Relaxed crystal structures

Mn2PbAs2 (I4/mmm), relaxed in r2SCAN:
{"group": "I4/mmm", "cell": {"a": 4.076, "c": 13.007}, "sites": [["Pb", "2a", 0, 0, 0], ["Mn", "4d", 0, 0.5, 0.25], ["As", "4e", 0, 0, 0.3658]]}

Mn3AsPo2 (P63/mmc), relaxed in r2SCAN:
{"group": "P6_3/mmc", "cell": {"a": 4.015, "c": 20.218}, "sites": [["Mn", "2a", 0, 0, 0], ["Mn", "4e", 0, 0, 0.1836], ["As", "2c", "1/3", "2/3", 0.25], ["Po", "4f", "1/3", "2/3", 0.5881]]}

Mn4BiAs2 (P63/mmc), relaxed in r2SCAN:
{"group": "P6_3/mmc", "cell": {"a": 4.064, "c": 19.629}, "sites": [["Mn", "4f", "1/3", "2/3", 0.9566], ["Mn", "4e", 0, 0, 0.1571], ["As", "4f", "1/3", "2/3", 0.0876], ["Bi", "2d", "1/3", "2/3", 0.75]]}

Mn4BiAs2 (R-3m), relaxed in r2SCAN:
{"group": "R-3m", "cell": {"a": 4.045, "c": 29.67}, "sites": [["Mn", "6c", 0, 0, 0.1383], ["Mn", "6c", 0, 0, 0.3958], ["As", "6c", 0, 0, 0.225], ["Bi", "3a", 0, 0, 0]]}

Mn4PbAs2 (P63/mmc), relaxed in SCAN:
{"group": "P6_3/mmc", "cell": {"a": 4.086, "c": 18.222}, "sites": [["Mn", "4f", "1/3", "2/3", 0.9543], ["Mn", "4e", 0, 0, 0.1595], ["As", "4f", "1/3", "2/3", 0.0925], ["Pb", "2d", "1/3", "2/3", 0.75]]}

Mn4PbAs2 (R-3m), relaxed in r2SCAN:
{"group": "R-3m", "cell": {"a": 4.031, "c": 29.363}, "sites": [["Mn", "6c", 0, 0, 0.1387], ["Mn", "6c", 0, 0, 0.3962], ["As", "6c", 0, 0, 0.2261], ["Pb", "3a", 0, 0, 0]]}

Mn3As2 (P-3m1), relaxed in r2SCAN:
{"group": "P-3m1", "cell": {"a": 4.095, "c": 6.4}, "sites": [["Mn", "1a", 0, 0, 0], ["Mn", "2d", "1/3", "2/3", 0.633], ["As", "2d", "1/3", "2/3", 0.2335]]}

Mn11Pb2As6 (P-3m1), relaxed in r2SCAN:
{"group": "P-3m1", "cell": {"a": 4.108, "c": 24.924}, "sites": [["Mn", "1a", 0, 0, 0], ["Mn", "2d", "1/3", "2/3", 0.9068], ["Mn", "2d", "1/3", "2/3", 0.1616], ["Mn", "2c", 0, 0, 0.2473], ["Mn", "2c", 0, 0, 0.3804], ["Mn", "2d", "1/3", "2/3", 0.4661], ["Pb", "2d", "1/3", "2/3", 0.314], ["As", "2d", "1/3", "2/3", 0.0598], ["As", "2d", "1/3", "2/3", 0.8034], ["As", "2d", "1/3", "2/3", 0.5686]]}

Mn2PbAs (P-3m1), relaxed in r2SCAN:
{"group": "P-3m1", "cell": {"a": 3.988, "c": 12.5}, "sites": [["Mn", "2d", "1/3", "2/3", 0.935], ["Mn", "2c", 0, 0, 0.2444], ["As", "2d", "1/3", "2/3", 0.1423], ["Pb", "2d", "1/3", "2/3", 0.5933]]}

Mn19Pb4As10 (P-3m1), relaxed in r2SCAN:
{"group": "P-3m1", "cell": {"a": 4.112, "c": 43.411}, "sites": [["Mn", "1a", 0, 0, 0], ["Mn", "2d", "1/3", "2/3", 0.9465], ["Mn", "2d", "1/3", "2/3", 0.0928], ["Mn", "2c", 0, 0, 0.142], ["Mn", "2c", 0, 0, 0.2183], ["Mn", "2d", "1/3", "2/3", 0.2674], ["Mn", "2d", "1/3", "2/3", 0.6936], ["Mn", "2c", 0, 0, 0.3554], ["Mn", "2c", 0, 0, 0.4316], ["Mn", "2d", "1/3", "2/3", 0.5195], ["Pb", "2d", "1/3", "2/3", 0.1802], ["Pb", "2d", "1/3", "2/3", 0.6066], ["As", "2d", "1/3", "2/3", 0.0343], ["As", "2d", "1/3", "2/3", 0.8872], ["As", "2d", "1/3", "2/3", 0.7525], ["As", "2d", "1/3", "2/3", 0.3262], ["As", "2d", "1/3", "2/3", 0.4607]]}

Mn11Pb2As6 (P4mm), relaxed in r2SCAN:
{"group": "P4mm", "cell": {"a": 3.833, "c": 23.459}, "sites": [["Mn", "2c", 0.5, 0, 0], ["Mn", "2c", 0.5, 0, 0.2711], ["Mn", "2c", 0.5, 0, 0.5433], ["Mn", "1b", 0.5, 0.5, 0.0899], ["Mn", "1a", 0, 0, 0.1825], ["Mn", "1b", 0.5, 0.5, 0.3606], ["Mn", "1a", 0, 0, 0.4495], ["Mn", "1a", 0, 0, 0.9142], ["As", "1a", 0, 0, 0.074], ["As", "1b", 0.5, 0.5, 0.1985], ["As", "1a", 0, 0, 0.3432], ["As", "1b", 0.5, 0.5, 0.4702], ["As", "1a", 0, 0, 0.6106], ["As", "1b", 0.5, 0.5, 0.9241], ["Pb", "1b", 0.5, 0.5, 0.7068], ["Pb", "1a", 0, 0, 0.7927]]}
